Relaxed point defects in GaSeBr (R3m)

Each is one defect in a periodic cell, named by the atoms that it adds and removes. Nearby atoms may have rearranged, and its site needn't be the most stable one. Unless it was free, the lattice is the bulk crystal's, which may come from another functional.

F in place of one Se atom (Br16FGa16Se15, charge +1), relaxed in r2SCAN+rVV10:
48
Lattice="7.624 -4.4017 -6.4724 0 8.8035 -6.4724 7.624 4.4017 6.4724" pbc="T T T"
Br 7.671 4.429 -10.711
Se 3.811 6.469 -7.663
Se 7.541 0.003 -7.599
Se 5.767 3.303 -7.587
Se 11.427 6.545 -7.581
Se 7.663 6.566 -7.569
Se 9.619 3.203 -7.512
Ga 9.348 -1.159 -6.492
Ga 3.868 2.227 -6.487
Ga 7.648 2.184 -6.465
Ga 9.558 5.433 -6.451
Ga 5.758 5.487 -6.475
Ga 15.175 8.722 -6.503
Ga 7.606 8.763 -6.486
Br 3.881 9.384 -4.591
Br 5.687 -1.103 -4.206
Br 9.387 -0.998 -4.209
Br 3.828 2.281 -4.221
Br 7.574 2.262 -4.203
Br 9.483 5.505 -4.183
Br 13.349 5.492 -4.228
Br 5.659 5.644 -4.215
Br 1.985 5.666 -4.228
Br 11.4 8.765 -4.249
Br 7.563 8.872 -4.214
Br 11.433 2.209 -4.069
Se 1.76 1.074 -1.211
Se 5.746 1.13 -1.155
Se 13.294 1.083 -1.095
Se 9.445 1.212 -1.062
Se 11.417 4.427 -1.103
Se 9.551 7.665 -1.115
Se 7.591 10.914 -1.105
Se 5.758 7.471 -1.015
Se 3.817 4.173 -0.863
Ga 3.75 -0.083 -0.417
F 8.185 4.712 -0.35
Ga 11.378 -0.008 -0.045
Ga 13.299 3.284 -0.004
Ga 5.701 9.78 -0.021
Ga 9.512 9.863 -0.015
Ga 9.602 3.392 0.094
Ga 3.833 6.438 0.146
Ga 7.76 6.584 0.092
Ga 4.974 2.593 0.644
Br 9.604 3.329 2.35
Br 6.069 3.607 2.313
Br 7.73 6.729 2.342

F in place of one Se atom (Br16FGa16Se15, charge -1), loosely relaxed in r2SCAN+rVV10:
48
Lattice="7.624 -4.4017 -6.4724 0 8.8035 -6.4724 7.624 4.4017 6.4724" pbc="T T T"
Br 7.659 4.428 -10.67
Se 7.583 6.468 -7.556
Se 7.59 -0.032 -7.524
Se 5.635 3.232 -7.493
Se 9.5 3.249 -7.54
Se 3.825 6.588 -7.527
Se 11.415 6.587 -7.537
Ga 7.609 8.693 -6.567
Ga 7.639 -4.349 -6.47
Ga 7.586 2.154 -6.462
Ga 9.517 5.441 -6.462
Ga 11.411 8.786 -6.469
Ga 5.672 5.43 -6.402
Ga 13.32 5.56 -6.434
Br 7.626 8.802 -4.275
Br 5.772 -1.051 -4.206
Br 9.519 -1.031 -4.199
Br 3.798 2.274 -4.166
Br 7.627 2.272 -4.185
Br 11.447 2.312 -4.224
Br 1.898 5.473 -4.211
Br 9.527 5.531 -4.184
Br 13.383 5.494 -4.165
Br 3.789 8.834 -4.239
Br 11.513 8.777 -4.198
Br 5.732 5.523 -4.129
Se 9.532 1.021 -1.071
Se 1.918 1.135 -1.093
Se 5.776 1.135 -1.092
Se 13.325 1.101 -1.076
Se 9.493 7.713 -1.122
Se 5.607 7.84 -1.137
Se 7.599 11.038 -1.069
Se 3.994 4.347 -1.006
Se 11.149 4.301 -0.944
F 7.09 5.135 -0.888
Ga 7.493 6.8 -0.121
Ga 3.862 0.056 -0.041
Ga 2.022 3.343 -0.007
Ga 13.21 3.309 -0.006
Ga 3.814 6.52 -0.031
Ga 11.322 6.5 0.037
Ga 9.506 9.923 -0.011
Ga 6.527 3.296 0.139
Ga 9.047 3.103 0.251
Br 7.659 6.487 2.111
Br 5.669 3.357 2.298
Br 9.708 3.195 2.468

F in place of one Se atom (Br16FGa16Se15, atomic moments summing to 0.6 μB), loosely relaxed in r2SCAN+rVV10:
48
Lattice="7.624 -4.4017 -6.4724 0 8.8035 -6.4724 7.624 4.4017 6.4724" pbc="T T T"
Br 7.674 4.397 -10.685
Se 7.618 0.004 -7.552
Se 9.479 3.324 -7.574
Se 3.825 6.584 -7.562
Se 11.422 6.599 -7.552
Se 5.683 3.305 -7.545
Se 7.597 6.609 -7.542
Ga 9.517 -1.094 -6.48
Ga 7.588 2.203 -6.468
Ga 11.375 2.236 -6.494
Ga 9.507 5.52 -6.461
Ga 13.329 5.53 -6.468
Ga 11.437 8.803 -6.454
Ga 5.716 -1.102 -6.446
Ga 5.711 5.494 -6.428
Br 3.844 8.816 -4.251
Br 5.777 -1.102 -4.175
Br 9.593 -1.089 -4.212
Br 3.809 2.187 -4.198
Br 7.642 2.2 -4.199
Br 11.462 2.204 -4.228
Br 1.909 5.483 -4.247
Br 5.732 5.493 -4.154
Br 9.522 5.486 -4.19
Br 13.359 5.48 -4.2
Br 7.64 8.795 -4.203
Br 11.473 8.76 -4.184
Se 1.921 1.116 -1.108
Se 9.559 1.084 -1.075
Se 13.35 1.096 -1.064
Se 5.783 1.22 -1.083
Se 3.79 4.437 -1.114
Se 11.45 4.372 -1.067
Se 9.446 7.582 -1.084
Se 5.665 7.729 -1.11
Se 7.618 10.996 -1.099
F 6.994 4.794 -0.454
Ga 3.844 0.029 -0.051
Ga 0.025 -0.004 -0.01
Ga 7.658 0.023 -0.004
Ga 7.479 6.644 0.05
Ga 11.416 6.552 0.003
Ga 9.515 9.856 -0.046
Ga 9.455 3.332 0.07
Ga 5.638 3.404 0.05
Br 5.781 3.325 2.302
Br 7.635 6.555 2.297
Br 9.655 3.224 2.376

F in place of one Se atom (Br16FGa16Se15, charge +1), relaxed in HSE06:
48
Lattice="7.624 -4.4017 -6.4724 0 8.8035 -6.4724 7.624 4.4017 6.4724" pbc="T T T"
Br 7.676 4.436 -10.706
Se 7.545 -0.008 -7.583
Se 5.75 3.308 -7.582
Se 3.801 6.465 -7.65
Se 11.43 6.533 -7.568
Se 7.655 6.574 -7.558
Se 9.609 3.196 -7.49
Ga 9.355 -1.176 -6.493
Ga 3.868 2.209 -6.482
Ga 7.629 2.181 -6.465
Ga 9.55 5.432 -6.451
Ga 5.754 5.486 -6.471
Ga 15.175 8.709 -6.492
Ga 7.609 8.772 -6.486
Br 3.878 9.416 -4.601
Br 11.397 8.773 -4.254
Br 5.689 -1.083 -4.214
Br 9.391 -1 -4.217
Br 3.837 2.296 -4.222
Br 7.575 2.282 -4.208
Br 9.48 5.511 -4.19
Br 13.334 5.505 -4.243
Br 1.988 5.678 -4.231
Br 5.669 5.65 -4.216
Br 7.56 8.88 -4.221
Br 11.434 2.227 -4.087
Se 1.752 1.06 -1.206
Se 5.734 1.121 -1.148
Se 13.305 1.072 -1.095
Se 9.462 1.202 -1.061
Se 11.417 4.413 -1.104
Se 9.561 7.67 -1.103
Se 7.595 10.922 -1.123
Se 5.762 7.469 -1.005
Se 3.82 4.157 -0.859
Ga 3.741 -0.087 -0.412
F 8.192 4.708 -0.348
Ga 11.39 -0.019 -0.046
Ga 13.297 3.27 -0.006
Ga 5.718 9.782 -0.03
Ga 9.497 9.866 -0.012
Ga 9.6 3.379 0.094
Ga 3.835 6.425 0.137
Ga 7.765 6.577 0.09
Ga 4.986 2.591 0.643
Br 9.599 3.334 2.345
Br 6.072 3.618 2.305
Br 7.729 6.743 2.333

F in place of one Se atom (Br16FGa16Se15, atomic moments summing to 0.6 μB), loosely relaxed in HSE06:
48
Lattice="7.624 -4.4017 -6.4724 0 8.8035 -6.4724 7.624 4.4017 6.4724" pbc="T T T"
Br 7.672 4.41 -10.687
Se 9.482 3.321 -7.56
Se 3.816 6.587 -7.562
Se 7.627 -0.007 -7.544
Se 5.677 3.301 -7.517
Se 7.602 6.615 -7.526
Se 11.432 6.591 -7.548
Ga 5.715 -1.106 -6.453
Ga 7.593 2.193 -6.464
Ga 11.378 2.23 -6.494
Ga 9.514 5.516 -6.456
Ga 13.333 5.518 -6.468
Ga 0.013 8.789 -6.479
Ga 11.436 8.794 -6.454
Ga 5.706 5.5 -6.432
Br 1.912 5.483 -4.253
Br 3.855 8.831 -4.253
Br 5.789 -1.095 -4.187
Br 9.588 -1.074 -4.215
Br 3.811 2.213 -4.201
Br 7.648 2.224 -4.2
Br 11.45 2.218 -4.233
Br 5.732 5.496 -4.163
Br 9.521 5.483 -4.189
Br 13.36 5.487 -4.205
Br 7.634 8.813 -4.205
Br 11.484 8.767 -4.188
Se 1.907 1.104 -1.105
Se 9.569 1.08 -1.082
Se 13.347 1.091 -1.061
Se 5.775 1.213 -1.07
Se 3.784 4.434 -1.115
Se 11.453 4.356 -1.082
Se 9.454 7.586 -1.07
Se 5.666 7.724 -1.112
Se 7.61 10.994 -1.107
F 6.977 4.796 -0.456
Ga 3.834 0.025 -0.048
Ga 7.667 0.032 0
Ga 1.897 3.293 -0.005
Ga 5.628 3.401 0.046
Ga 11.412 6.525 0.006
Ga 7.479 6.64 0.045
Ga 9.506 9.861 -0.048
Ga 9.464 3.323 0.071
Br 5.788 3.331 2.291
Br 7.643 6.559 2.288
Br 9.649 3.233 2.374

F in place of one Se atom (Br16FGa16Se15, charge -1), loosely relaxed in HSE06:
48
Lattice="7.624 -4.4017 -6.4724 0 8.8035 -6.4724 7.624 4.4017 6.4724" pbc="T T T"
Br 7.651 4.433 -10.685
Se 7.592 6.466 -7.552
Se 7.582 -0.035 -7.517
Se 5.633 3.235 -7.492
Se 9.494 3.243 -7.535
Se 3.824 6.602 -7.52
Se 11.393 6.597 -7.537
Ga 7.617 8.693 -6.575
Ga 7.633 -4.357 -6.48
Ga 7.58 2.148 -6.457
Ga 11.416 8.786 -6.462
Ga 5.673 5.434 -6.412
Ga 9.516 5.429 -6.45
Ga 13.3 5.566 -6.439
Br 7.62 8.826 -4.293
Br 5.752 -1.04 -4.2
Br 9.519 -1.03 -4.211
Br 3.782 2.263 -4.179
Br 7.626 2.269 -4.189
Br 11.449 2.31 -4.228
Br 1.901 5.487 -4.22
Br 9.532 5.541 -4.182
Br 13.377 5.511 -4.173
Br 3.801 8.838 -4.235
Br 11.514 8.778 -4.195
Br 5.723 5.523 -4.148
Se 9.543 1.014 -1.086
Se 1.924 1.131 -1.073
Se 5.788 1.135 -1.1
Se 13.319 1.108 -1.071
Se 9.501 7.713 -1.121
Se 5.599 7.841 -1.125
Se 7.597 11.029 -1.067
Se 3.997 4.34 -0.998
Se 11.14 4.282 -0.926
F 7.099 5.136 -0.861
Ga 7.495 6.804 -0.114
Ga 3.879 0.061 -0.033
Ga 13.208 3.309 0.006
Ga 2.023 3.352 -0.014
Ga 3.807 6.509 -0.026
Ga 11.324 6.492 0.032
Ga 9.511 9.921 -0.015
Ga 6.55 3.277 0.132
Ga 9.069 3.071 0.262
Br 7.659 6.486 2.121
Br 5.659 3.379 2.263
Br 9.726 3.197 2.475
